Relaxed crystal structures

BaSrBi3 (Pnna), relaxed in r2SCAN+rVV10:
{"group": "Pnna", "cell": {"a": 15.619, "b": 6.942, "c": 6.78}, "sites": [["Ba", "4c", 0.25, 0, 0.0492], ["Sr", "4d", 0.4998, 0.25, 0.25], ["Bi", "4d", 0.0629, 0.25, 0.25], ["Bi", "8e", 0.1519, 0.552, 0.9326]]}
